Relaxed point defects in Mg2PbO4 (P4122)

Each is one defect in a periodic cell, named by the atoms that it adds and removes. Nearby atoms may have rearranged, and its site needn't be the most stable one. Unless it was free, the lattice is the bulk crystal's, which may come from another functional.

Mg in place of one Pb atom (Mg33O64Pb15, charge -1, atomic moments summing to 0.8 μB), loosely relaxed in r2SCAN:
112
Lattice="-12.4627 0 0 0 -12.4627 0 -6.2314 -6.2314 8.8258" pbc="T T T"
Mg -12.37 -11.002 0.022
O -10.924 -9.496 0.008
O -1.534 -9.494 0.017
Mg -6.236 -4.818 -0.001
Pb -3.115 -4.829 -0.001
O -7.76 -3.265 0.01
O -1.523 -3.261 0.01
O -7.891 -12.446 0.086
O -1.465 -12.437 0.11
O -7.733 -6.215 0.112
O -1.503 -6.216 0.108
Mg -10.907 -7.824 1.082
Mg -4.7 -7.802 1.103
Mg -10.861 -1.555 1.103
Mg -4.688 -1.553 1.1
O -12.481 -10.962 2.105
O -6.278 -10.975 2.063
O -9.217 -10.927 2.124
Pb -7.725 -9.369 2.134
O -12.479 -4.726 2.096
O -6.244 -4.73 2.099
O -9.2 -14.014 2.241
O -2.97 -13.982 2.203
Mg -13.869 -12.461 2.202
Mg -7.736 -12.431 2.168
O -2.977 -10.948 2.19
Pb -13.868 -9.35 2.202
O -2.979 -7.756 2.205
O -9.231 -7.704 2.224
Mg -13.878 -6.23 2.208
Mg -7.647 -6.242 2.211
O -9.199 -4.707 2.198
O -2.969 -4.709 2.193
Pb -13.865 -3.114 2.208
Pb -7.635 -3.12 2.211
O -12.465 -13.968 2.303
O -6.271 -13.956 2.304
O -6.279 -7.764 2.31
O -12.488 -7.734 2.316
Mg -10.851 -10.9 3.259
Mg -4.712 -10.906 3.276
Mg -10.9 -4.676 3.313
Mg -4.668 -4.663 3.324
O -13.966 -12.481 4.289
O -7.738 -12.484 4.305
O -13.979 -6.241 4.306
O -7.733 -6.24 4.313
O -13.981 -15.432 4.397
O -10.939 -15.433 4.425
O -7.748 -15.443 4.412
O -4.698 -15.426 4.428
Mg -12.458 -13.87 4.408
Pb -9.338 -13.872 4.422
Mg -6.227 -13.887 4.419
Pb -3.12 -13.868 4.413
O -13.989 -9.204 4.395
O -10.946 -9.199 4.423
O -7.767 -9.196 4.391
O -4.718 -9.21 4.408
Mg -6.239 -7.656 4.4
Mg -12.471 -7.639 4.411
Pb -9.343 -7.635 4.405
Pb -3.124 -7.641 4.397
O -10.948 -12.475 4.513
O -4.732 -12.473 4.507
O -10.962 -6.251 4.531
O -4.727 -6.255 4.514
Mg -14.028 -10.909 5.509
Mg -7.798 -10.895 5.497
Mg -7.754 -4.675 5.546
Mg -14.077 -4.669 5.563
O -12.441 -13.965 6.501
O -6.187 -13.995 6.508
O -12.463 -7.736 6.514
O -6.194 -7.725 6.514
Pb -11.063 -15.581 6.619
O -9.487 -13.988 6.614
O -15.697 -13.936 6.595
Mg -11.051 -12.461 6.613
Mg -4.82 -12.473 6.611
O -15.73 -10.936 6.625
O -9.496 -10.938 6.63
Pb -4.832 -9.353 6.61
Pb -11.067 -9.346 6.613
O -15.729 -7.785 6.578
O -9.497 -7.753 6.616
Mg -11.061 -6.229 6.619
O -9.489 -4.714 6.633
O -15.712 -17.159 6.698
O -12.447 -17.194 6.718
Pb -4.743 -15.6 6.685
O -12.45 -10.959 6.728
O -6.223 -10.962 6.725
Mg -4.731 -6.2 6.652
O -6.188 -17.208 6.76
Mg -14.02 -14.054 7.737
Mg -7.765 -14.034 7.716
Mg -14.067 -7.789 7.716
Mg -7.777 -7.785 7.718
O -17.195 -12.445 8.711
O -10.962 -12.446 8.712
O -17.034 -6.21 8.734
O -11.001 -6.203 8.712
Pb -9.347 -17.3 8.824
Mg -12.559 -17.233 8.799
Mg -15.58 -17.141 8.824
O -14.003 -15.726 8.812
O -10.931 -15.725 8.804
Pb -15.579 -11.067 8.824
Mg -6.229 -11.05 8.824
O -17.168 -9.496 8.811
O -10.941 -9.493 8.811

Pb in place of one O atom (Mg32O63Pb17, charge +2), loosely relaxed in r2SCAN:
112
Lattice="-12.4627 0 0 0 -12.4627 0 -6.2314 -6.2314 8.8258" pbc="T T T"
Mg -6.264 -11.076 0.02
O -1.707 -9.288 0.015
Mg -0.028 -4.855 0.008
O -10.954 -3.285 0.002
O -7.784 -3.301 0.027
O -4.782 -3.282 0.021
O -1.507 -3.272 0.018
O -7.761 -12.483 0.135
O -1.495 -12.403 0.102
Pb -9.327 -11.036 0.052
Mg -3.333 -7.885 0.098
O -1.678 -6.337 0.078
O -7.753 -6.264 0.219
Mg -10.98 -7.795 1.108
Mg -10.884 -1.567 1.12
Mg -4.685 -1.546 1.112
Pb -5.298 -7.136 1.946
O -6.188 -11.066 2.07
O -12.457 -10.962 2.066
O -6.292 -4.853 2.134
O -12.537 -4.774 2.083
O -9.195 -13.963 2.245
O -2.951 -14 2.195
Mg -13.849 -12.476 2.188
Mg -7.64 -12.441 2.228
O -9.164 -10.898 2.236
O -2.934 -10.939 2.186
Pb -13.846 -9.391 2.246
Pb -7.557 -9.309 2.236
O -3.01 -7.762 2.178
Mg -13.938 -6.236 2.23
O -3.018 -4.723 2.171
O -9.308 -4.586 2.196
Pb -13.862 -3.119 2.233
Pb -7.671 -3.088 2.205
O -12.469 -13.985 2.315
O -6.247 -14.012 2.325
O -12.561 -7.734 2.33
O -9.437 -7.594 2.294
Mg -8.072 -6.119 2.301
Mg -10.873 -10.92 3.304
Mg -4.666 -10.904 3.273
Mg -10.974 -4.693 3.335
Mg -4.669 -4.568 3.353
O -13.925 -12.47 4.282
O -14.051 -6.261 4.306
O -7.779 -6.294 4.293
O -7.747 -15.453 4.41
O -13.972 -15.45 4.409
O -10.932 -15.43 4.427
O -4.662 -15.404 4.413
Mg -12.441 -13.88 4.406
Pb -9.326 -13.887 4.439
Mg -6.171 -13.862 4.374
Pb -15.54 -13.843 4.403
O -7.722 -12.507 4.357
O -14.053 -9.218 4.423
O -11.065 -9.25 4.445
O -4.822 -9.149 4.407
Pb -9.453 -7.719 4.429
Mg -12.518 -7.642 4.429
O -4.835 -6.329 4.369
O -10.926 -12.5 4.535
O -4.671 -12.453 4.496
Pb -15.603 -7.679 4.484
O -11.021 -6.259 4.562
O -7.846 -9.165 4.656
Mg -6.431 -7.694 4.752
Mg -14.037 -10.927 5.523
Mg -14.047 -4.687 5.543
Mg -7.801 -4.692 5.522
Mg -7.84 -10.917 5.555
O -6.062 -13.966 6.396
O -12.427 -13.973 6.507
O -12.523 -7.755 6.517
Pb -11.104 -15.634 6.584
Pb -4.739 -15.603 6.601
O -15.674 -13.978 6.59
Mg -11.069 -12.462 6.585
Mg -4.762 -12.457 6.577
O -15.74 -10.936 6.63
Pb -11.139 -9.354 6.625
O -15.79 -7.774 6.636
Mg -11.089 -6.264 6.634
O -15.756 -4.778 6.606
O -9.507 -4.727 6.624
O -6.209 -17.173 6.727
O -9.447 -14.008 6.743
O -9.558 -10.954 6.66
Pb -4.874 -9.375 6.655
O -9.574 -7.776 6.656
O -6.207 -7.705 6.682
Mg -4.812 -6.235 6.729
O -12.467 -4.769 6.735
O -12.486 -11.004 6.769
O -6.238 -11 6.753
Mg -7.541 -13.989 7.518
Mg -14.012 -14.061 7.731
Mg -14.07 -7.797 7.753
Mg -7.86 -7.784 7.764
O -14.006 -15.79 8.726
O -17.228 -12.461 8.688
O -10.889 -12.494 8.727
O -10.972 -6.23 8.706
Mg -18.662 -17.281 8.816
Pb -9.371 -17.321 8.816
O -17.218 -15.711 8.792
O -10.869 -15.669 8.781
Pb -15.617 -11.076 8.817
Mg -12.53 -11.04 8.814
Pb -9.354 -10.932 8.806
O -17.165 -6.195 8.769

Pb in place of one O atom (Mg32O63Pb17, charge +4), loosely relaxed in r2SCAN:
112
Lattice="-12.4627 0 0 0 -12.4627 0 -6.2314 -6.2314 8.8258" pbc="T T T"
Mg -6.285 -11.005 0.035
O -4.664 -9.31 0.031
Mg -3.212 -7.816 0.037
O -1.669 -6.342 0.047
Mg -6.285 -4.822 0.013
O -7.774 -3.301 0.026
O -4.774 -3.28 0.012
O -1.494 -3.27 0.006
O -7.753 -12.437 0.13
O -1.512 -12.387 0.098
O -7.793 -9.467 0.115
O -7.746 -6.274 0.212
Mg -10.949 -7.82 1.082
Mg -10.896 -1.587 1.108
Mg -4.674 -1.546 1.107
Pb -5.375 -7.615 1.648
O -12.494 -10.948 2.052
O -6.318 -10.858 2.132
O -3.129 -7.738 2.128
O -6.303 -4.853 2.124
O -12.526 -4.767 2.067
O -9.192 -14.002 2.221
O -2.943 -13.985 2.172
Mg -13.864 -12.474 2.184
Mg -7.671 -12.51 2.2
O -9.314 -11.047 2.217
O -2.983 -10.902 2.177
Pb -13.876 -9.375 2.227
Mg -13.928 -6.215 2.211
O -9.295 -4.655 2.201
O -2.989 -4.714 2.156
Pb -13.849 -3.11 2.22
Pb -7.648 -3.118 2.206
O -12.464 -13.969 2.313
O -6.254 -13.979 2.294
Pb -7.919 -9.487 2.298
O -9.221 -7.755 2.268
O -12.55 -7.736 2.304
Mg -7.955 -6.091 2.285
Mg -10.986 -10.949 3.339
Mg -4.684 -10.869 3.312
Mg -10.974 -4.648 3.309
Mg -4.677 -4.644 3.301
Mg -6.171 -13.862 4.346
O -13.94 -12.457 4.272
O -7.735 -12.482 4.311
O -14.041 -6.257 4.275
O -7.778 -6.292 4.296
O -13.959 -15.435 4.395
O -10.937 -15.415 4.431
O -7.754 -15.433 4.403
O -4.661 -15.433 4.367
Mg -12.463 -13.871 4.408
Pb -9.337 -13.876 4.415
Pb -15.548 -13.849 4.375
O -14.048 -9.193 4.396
O -10.984 -9.204 4.428
O -7.78 -9.167 4.421
O -4.815 -9.135 4.391
Mg -12.524 -7.632 4.418
O -4.832 -6.316 4.417
O -4.683 -12.453 4.463
Pb -9.445 -7.616 4.498
Pb -3.159 -7.645 4.456
O -11.031 -6.223 4.549
O -10.945 -12.502 4.562
Mg -6.355 -7.657 4.685
Mg -14.047 -10.92 5.519
Mg -7.818 -10.924 5.545
Mg -14.033 -4.673 5.499
Mg -7.807 -4.657 5.528
O -6.035 -13.962 6.355
O -12.438 -13.965 6.533
O -12.511 -7.735 6.514
Pb -11.096 -15.594 6.588
Pb -4.739 -15.613 6.55
O -15.674 -14.001 6.569
Mg -11.068 -12.46 6.598
Mg -4.744 -12.453 6.558
O -15.736 -10.94 6.626
Pb -11.144 -9.351 6.63
O -15.783 -7.769 6.622
O -6.246 -7.738 6.618
O -15.728 -4.777 6.595
O -9.539 -4.705 6.645
O -6.216 -17.163 6.724
O -9.437 -13.997 6.735
O -6.228 -10.995 6.731
O -9.546 -10.94 6.664
Pb -4.857 -9.369 6.652
O -9.556 -7.761 6.665
Mg -11.134 -6.225 6.67
Mg -4.848 -6.243 6.655
O -12.5 -17.162 6.786
O -12.477 -10.999 6.769
Mg -7.501 -13.98 7.467
Mg -14.042 -14.033 7.725
Mg -14.071 -7.803 7.749
Mg -7.832 -7.776 7.784
O -17.206 -12.48 8.694
O -17.209 -6.241 8.715
O -11.013 -18.616 8.763
Mg -18.672 -17.288 8.804
Pb -15.612 -17.333 8.791
Pb -9.371 -17.288 8.824
O -17.171 -15.743 8.777
O -7.935 -15.505 8.82
O -10.91 -12.546 8.797
Pb -15.608 -11.072 8.815
Mg -6.241 -11.085 8.822
Pb -9.347 -10.927 8.822
O -17.184 -9.526 8.82

Pb in place of one O atom (Mg32O63Pb17, charge +3, atomic moments summing to 0.9 μB), loosely relaxed in r2SCAN:
112
Lattice="-12.4627 0 0 0 -12.4627 0 -6.2314 -6.2314 8.8258" pbc="T T T"
Pb -9.35 -11.059 0.006
Mg -6.262 -11.044 0.009
Mg -0.024 -4.854 0.002
O -7.778 -3.297 0.024
O -4.78 -3.284 0.008
O -1.504 -3.268 0.007
O -7.756 -12.459 0.127
O -1.504 -12.396 0.094
Mg -3.323 -7.88 0.072
O -1.678 -6.333 0.064
O -7.759 -6.261 0.208
Mg -10.967 -7.806 1.091
Mg -10.891 -1.574 1.116
Mg -4.681 -1.549 1.099
Pb -5.335 -7.219 1.911
O -12.471 -10.955 2.057
O -6.235 -10.988 2.087
O -6.284 -4.872 2.12
O -12.539 -4.769 2.074
O -9.196 -13.973 2.232
O -2.953 -13.992 2.182
Mg -13.859 -12.47 2.182
Mg -7.656 -12.469 2.211
O -9.213 -10.945 2.22
O -2.952 -10.922 2.172
Pb -13.863 -9.383 2.217
O -3.073 -7.733 2.151
Mg -13.944 -6.228 2.212
O -3.013 -4.711 2.16
O -9.307 -4.608 2.192
Pb -13.862 -3.112 2.223
Pb -7.67 -3.099 2.2
O -12.471 -13.976 2.31
O -6.251 -14.002 2.306
Pb -7.705 -9.373 2.255
O -12.56 -7.734 2.312
O -9.34 -7.671 2.27
Mg -8.04 -6.101 2.285
Mg -10.914 -10.932 3.308
Mg -4.665 -10.884 3.282
Mg -10.98 -4.671 3.322
Mg -4.666 -4.564 3.324
O -13.935 -12.464 4.273
O -7.729 -12.498 4.331
O -14.05 -6.263 4.287
O -7.779 -6.298 4.282
O -4.842 -6.34 4.293
O -7.751 -15.45 4.394
O -13.973 -15.442 4.398
O -10.937 -15.422 4.422
O -4.67 -15.404 4.398
Mg -12.454 -13.873 4.402
Pb -9.331 -13.883 4.431
Mg -6.176 -13.86 4.361
Pb -15.546 -13.842 4.39
O -14.05 -9.208 4.398
O -11.031 -9.231 4.429
O -4.818 -9.144 4.4
Mg -12.519 -7.64 4.415
O -10.935 -12.499 4.541
O -4.681 -12.45 4.478
Pb -15.608 -7.672 4.469
Pb -9.45 -7.677 4.452
O -11.024 -6.25 4.541
O -7.818 -9.168 4.552
Mg -6.405 -7.683 4.725
Mg -14.039 -10.922 5.511
Mg -7.832 -10.922 5.543
Mg -14.048 -4.681 5.516
Mg -7.803 -4.682 5.515
O -6.064 -13.964 6.381
O -12.431 -13.972 6.509
O -12.52 -7.752 6.504
Pb -11.102 -15.63 6.58
Pb -4.747 -15.605 6.584
O -15.679 -13.985 6.581
Mg -11.068 -12.467 6.587
Mg -4.761 -12.456 6.566
O -15.739 -10.933 6.621
Pb -11.141 -9.356 6.619
Pb -4.87 -9.374 6.647
O -15.791 -7.763 6.623
O -9.564 -7.777 6.647
O -6.22 -7.713 6.649
Mg -11.108 -6.252 6.637
O -15.756 -4.783 6.59
O -9.517 -4.733 6.611
O -12.488 -17.214 6.738
O -6.21 -17.179 6.718
O -9.453 -13.997 6.738
O -6.238 -10.995 6.741
O -9.555 -10.949 6.653
Mg -4.826 -6.241 6.716
O -12.484 -11.006 6.763
Mg -7.54 -13.977 7.503
Mg -14.019 -14.046 7.722
Mg -14.067 -7.791 7.747
Mg -7.85 -7.779 7.766
O -17.222 -12.466 8.689
O -10.99 -6.211 8.717
Mg -18.669 -17.283 8.81
Pb -9.377 -17.308 8.799
O -14.017 -15.753 8.798
O -17.203 -15.725 8.785
O -10.882 -15.661 8.781
O -7.941 -15.509 8.825
O -10.904 -12.513 8.776
Pb -15.617 -11.071 8.807
Mg -12.528 -11.043 8.812
Pb -9.352 -10.935 8.806
O -17.186 -9.515 8.817
O -17.183 -6.212 8.75

Pb in place of one Mg atom (Mg31O64Pb17, charge +2), loosely relaxed in r2SCAN:
112
Lattice="-12.4627 0 0 0 -12.4627 0 -6.2314 -6.2314 8.8258" pbc="T T T"
Pb -3.234 -11.041 0.029
O -7.727 -9.474 0
O -1.56 -9.483 0.023
Pb -9.343 -4.831 0.002
O -7.757 -3.269 0.01
O -1.522 -3.272 0.009
O -7.707 -12.47 0.102
O -1.577 -12.492 0.122
O -7.734 -6.215 0.117
O -1.504 -6.221 0.111
Mg -4.698 -7.765 1.1
Mg -10.898 -7.746 1.131
Mg -10.876 -1.64 1.146
Mg -4.683 -1.593 1.106
O -6.25 -10.954 2.089
O -9.207 -10.939 2.145
O -12.474 -4.726 2.095
O -6.246 -4.728 2.091
O -9.187 -13.984 2.218
O -2.973 -13.972 2.207
Mg -7.633 -12.473 2.212
O -12.504 -10.964 2.151
O -2.97 -10.942 2.196
Pb -7.628 -9.337 2.221
O -9.2 -7.762 2.217
O -2.997 -7.741 2.22
Mg -13.877 -6.216 2.198
Mg -7.646 -6.224 2.206
O -9.2 -4.708 2.197
O -2.958 -4.708 2.188
Pb -13.865 -3.119 2.196
Pb -7.632 -3.123 2.201
O -6.245 -13.972 2.32
O -12.491 -13.942 2.292
Mg -13.94 -12.494 2.268
Pb -13.948 -9.307 2.273
O -12.502 -7.767 2.307
O -6.251 -7.728 2.326
Mg -10.843 -10.895 3.349
Mg -4.7 -10.894 3.338
Mg -10.897 -4.667 3.303
Mg -4.663 -4.669 3.273
O -13.965 -12.457 4.305
O -7.736 -12.471 4.3
O -13.968 -6.252 4.289
O -7.746 -6.247 4.303
O -13.987 -15.413 4.391
O -10.94 -15.428 4.41
O -7.749 -15.427 4.404
O -4.696 -15.43 4.395
Mg -12.455 -13.865 4.404
Pb -9.341 -13.868 4.41
Mg -6.237 -13.871 4.398
Pb -3.106 -13.846 4.394
O -13.999 -9.199 4.422
O -10.946 -9.196 4.415
O -7.755 -9.197 4.408
O -4.708 -9.181 4.429
Mg -12.457 -7.64 4.419
Pb -9.355 -7.637 4.411
Mg -6.239 -7.633 4.414
Pb -3.126 -7.615 4.426
O -10.949 -12.48 4.515
O -4.727 -12.484 4.529
O -10.959 -6.24 4.518
O -4.729 -6.226 4.514
Mg -14.032 -10.9 5.546
Mg -7.798 -10.899 5.517
Mg -13.995 -4.664 5.482
Mg -7.852 -4.664 5.471
Pb -4.748 -15.537 6.545
O -12.445 -13.959 6.491
O -6.194 -13.997 6.509
O -12.451 -7.74 6.496
O -6.205 -7.709 6.525
Pb -11.069 -15.568 6.597
O -15.699 -13.972 6.6
O -9.496 -13.994 6.603
Mg -11.05 -12.455 6.613
Mg -4.819 -12.446 6.621
O -15.737 -10.936 6.632
O -9.496 -10.938 6.623
Pb -11.064 -9.353 6.617
Pb -4.832 -9.349 6.624
O -9.509 -7.753 6.602
O -15.723 -7.741 6.613
Mg -4.755 -6.262 6.552
Mg -11.063 -6.242 6.608
O -15.725 -4.707 6.625
O -12.446 -17.186 6.733
O -9.488 -17.169 6.675
O -12.45 -10.96 6.731
O -6.223 -10.957 6.728
O -6.191 -4.732 6.669
Mg -13.997 -13.995 7.719
Mg -7.798 -13.977 7.687
Mg -7.819 -7.871 7.673
Mg -14.012 -7.824 7.713
O -17.191 -12.451 8.709
O -10.961 -12.446 8.703
O -17.118 -6.26 8.7
O -10.988 -6.237 8.719
Pb -15.461 -17.272 8.791
Mg -12.463 -17.276 8.823
Pb -6.231 -17.286 8.823
O -17.135 -15.714 8.795
O -10.967 -15.706 8.819
Pb -9.351 -11.063 8.817
Mg -6.231 -11.053 8.823
Mg -12.463 -11.049 8.824
O -17.172 -9.504 8.811
O -10.937 -9.5 8.809

Pb in place of one Mg atom (Mg31O64Pb17, charge +1, atomic moments summing to 0.8 μB), loosely relaxed in r2SCAN:
112
Lattice="-12.4627 0 0 0 -12.4627 0 -6.2314 -6.2314 8.8258" pbc="T T T"
Pb -3.236 -11.048 0.039
O -7.716 -9.474 0.003
O -1.587 -9.463 0.024
O -7.756 -3.268 0.009
O -1.523 -3.276 0.007
O -7.692 -12.477 0.109
O -1.61 -12.526 0.136
O -7.732 -6.215 0.117
O -1.502 -6.216 0.112
Mg -4.694 -7.77 1.098
Mg -10.895 -7.745 1.126
Mg -10.875 -1.638 1.142
Mg -4.682 -1.585 1.106
O -6.247 -10.956 2.092
O -12.472 -4.723 2.091
O -6.246 -4.728 2.089
O -9.187 -13.985 2.219
O -2.975 -13.976 2.213
Mg -7.631 -12.471 2.211
O -12.509 -10.965 2.191
O -9.202 -10.94 2.156
O -2.979 -10.948 2.211
Pb -7.626 -9.336 2.217
O -9.199 -7.756 2.215
O -2.999 -7.729 2.217
Mg -13.874 -6.218 2.2
Mg -7.644 -6.227 2.205
O -9.199 -4.707 2.197
O -2.961 -4.707 2.188
Pb -13.866 -3.115 2.199
Pb -7.63 -3.119 2.202
O -6.245 -13.971 2.322
O -12.487 -13.94 2.295
Mg -13.943 -12.489 2.271
Pb -13.949 -9.306 2.277
O -12.491 -7.755 2.31
O -6.248 -7.726 2.325
Mg -4.699 -10.896 3.338
Mg -10.899 -4.668 3.304
Mg -4.664 -4.666 3.28
Mg -10.844 -10.898 3.352
O -13.965 -12.461 4.311
O -7.736 -12.47 4.299
O -13.96 -6.243 4.286
O -7.744 -6.246 4.298
O -13.981 -15.417 4.392
O -10.938 -15.426 4.408
O -7.751 -15.428 4.403
O -4.698 -15.421 4.384
Mg -12.457 -13.866 4.406
Pb -9.339 -13.867 4.412
Mg -6.236 -13.87 4.402
Pb -3.11 -13.847 4.402
O -13.997 -9.191 4.435
O -10.945 -9.196 4.417
O -7.756 -9.197 4.41
O -4.716 -9.185 4.428
Mg -12.46 -7.636 4.416
Pb -9.353 -7.633 4.407
Mg -6.239 -7.634 4.412
Pb -3.121 -7.612 4.418
O -10.949 -12.481 4.522
O -4.733 -12.478 4.532
O -10.959 -6.239 4.52
O -4.732 -6.228 4.509
Mg -14.032 -10.898 5.541
Mg -7.795 -10.9 5.517
Mg -13.997 -4.664 5.484
Mg -7.849 -4.667 5.471
Pb -4.746 -15.534 6.538
O -12.446 -13.958 6.492
O -6.203 -13.988 6.507
O -12.451 -7.739 6.496
O -6.21 -7.708 6.522
Mg -4.752 -6.259 6.547
Pb -11.07 -15.569 6.601
O -15.696 -13.961 6.601
O -9.498 -13.988 6.602
Mg -11.052 -12.457 6.615
Mg -4.822 -12.449 6.619
O -15.736 -10.937 6.632
O -9.497 -10.937 6.622
Pb -11.068 -9.353 6.621
Pb -4.833 -9.347 6.622
O -9.511 -7.756 6.601
O -15.723 -7.746 6.609
Mg -11.064 -6.239 6.609
O -15.718 -4.712 6.61
O -6.181 -4.734 6.629
O -12.448 -17.187 6.73
O -12.452 -10.961 6.733
O -6.224 -10.956 6.731
O -9.493 -4.707 6.664
Mg -13.999 -14.001 7.72
Mg -7.801 -13.976 7.691
Mg -7.822 -7.87 7.676
Mg -14.014 -7.818 7.712
O -17.193 -12.447 8.707
O -10.963 -12.446 8.703
O -17.084 -6.292 8.683
O -11.002 -6.242 8.712
Pb -15.452 -17.281 8.782
Mg -12.464 -17.275 8.824
Pb -6.236 -17.315 8.824
O -17.107 -15.696 8.792
O -10.977 -15.706 8.815
Pb -15.575 -11.065 8.825
Pb -9.352 -11.065 8.818
Mg -6.232 -11.051 8.823
Mg -12.463 -11.049 8.823
O -17.171 -9.508 8.814
O -10.939 -9.499 8.813
